Relaxed crystal structures

BaMn2CmO6 (P4/mmm), relaxed in r2SCAN:
{"group": "P4/mmm", "cell": {"a": 3.888, "c": 7.732}, "sites": [["Ba", "1a", 0, 0, 0], ["Mn", "2h", 0.5, 0.5, 0.254], ["Cm", "1b", 0, 0, 0.5], ["O", "1c", 0.5, 0.5, 0], ["O", "1d", 0.5, 0.5, 0.5], ["O", "4i", 0, 0.5, 0.2729]]}

Ca2MnO4 (Cmce), relaxed in r2SCAN:
{"group": "Cmce", "cell": {"a": 12.055, "b": 5.16, "c": 5.16}, "sites": [["Mn", "4a", 0, 0, 0], ["Ca", "8d", 0.3515, 0, 0], ["O", "8d", 0.161, 0, 0], ["O", "8f", 0, 0.2926, 0.2074]]}

BaLaMnO4 (I4mm), relaxed in r2SCAN:
{"group": "I4mm", "cell": {"a": 3.792, "c": 14.111}, "sites": [["Mn", "2a", 0, 0, 0], ["La", "2a", 0, 0, 0.3678], ["Ba", "2a", 0, 0, 0.6592], ["O", "2a", 0, 0, 0.2081], ["O", "2a", 0, 0, 0.85], ["O", "4b", 0, 0.5, 1.0027]]}

Ba2Mn2As2O (P-4m2), relaxed in r2SCAN:
{"group": "P-4m2", "cell": {"a": 4.148, "c": 9.76}, "sites": [["Mn", "1a", 0, 0, 0], ["Mn", "1b", 0.5, 0.5, 0], ["As", "2g", 0, 0.5, 0.1526], ["Ba", "2g", 0, 0.5, 0.6595], ["O", "1d", 0, 0, 0.5]]}

Ba2MnSb2O (I-4m2), relaxed in r2SCAN:
{"group": "I-4m2", "cell": {"a": 4.377, "c": 37.024}, "sites": [["Mn", "2a", 0, 0, 0], ["Mn", "2b", 0, 0, 0.5], ["Sb", "4f", 0, 0.5, 0.0449], ["Ba", "4f", 0, 0.5, 0.9045], ["O", "4e", 0, 0, 0.1348], ["Ba", "4f", 0, 0.5, 0.1724], ["Sb", "4e", 0, 0, 0.2542]]}

MnAg7O2 (C2/m), relaxed in r2SCAN:
{"group": "C2/m", "cell": {"a": 5.174, "b": 2.889, "c": 41.012, "beta": 94.11}, "sites": [["Ag", "2a", 0, 0, 0], ["O", "4i", 0.0051, 0, 0.0515], ["Mn", "4i", 0.6674, 0, 0.0772], ["O", "4i", 0.3308, 0, 0.1016], ["Ag", "4i", 0.3539, 0, 0.1572], ["Ag", "4i", 0.7116, 0, 0.2133], ["Ag", "4i", 0.0696, 0, 0.2707], ["Ag", "4i", 0.4276, 0, 0.328], ["Ag", "4i", 0.785, 0, 0.3854], ["Ag", "4i", 0.1423, 0, 0.4427], ["Ag", "2d", 0.5, 0, 0.5]]}

Mn2Ag15O3 (C2/m), relaxed in r2SCAN:
{"group": "C2/m", "cell": {"a": 5.068, "b": 2.963, "c": 41.863, "beta": 92.57}, "sites": [["O", "2a", 0, 0, 0], ["Mn", "4i", 0.3526, 0, 0.0327], ["O", "4i", 0.6951, 0, 0.0552], ["Ag", "4i", 0.716, 0, 0.1101], ["Ag", "4i", 0.3997, 0, 0.1648], ["Ag", "4i", 0.0831, 0, 0.2207], ["Ag", "4i", 0.7663, 0, 0.2766], ["Ag", "4i", 0.4508, 0, 0.3325], ["Ag", "4i", 0.1333, 0, 0.3883], ["Ag", "4i", 0.816, 0, 0.4442], ["Ag", "2d", 0.5, 0, 0.5]]}

MnAg7O2 (C2/m), relaxed in r2SCAN:
{"group": "C2/m", "cell": {"a": 5.098, "b": 2.901, "c": 41.248, "beta": 92.9}, "sites": [["Ag", "4i", 0.1762, 0, 0.0273], ["O", "4i", 0.1971, 0, 0.0821], ["Mn", "4i", 0.8684, 0, 0.1065], ["O", "4i", 0.5401, 0, 0.1306], ["Ag", "4i", 0.56, 0, 0.1865], ["Ag", "4i", 0.9127, 0, 0.2424], ["Ag", "4i", 0.2659, 0, 0.2997], ["Ag", "4i", 0.6184, 0, 0.3569], ["Ag", "4i", 0.9711, 0, 0.4142], ["Ag", "4i", 0.3238, 0, 0.4713]]}
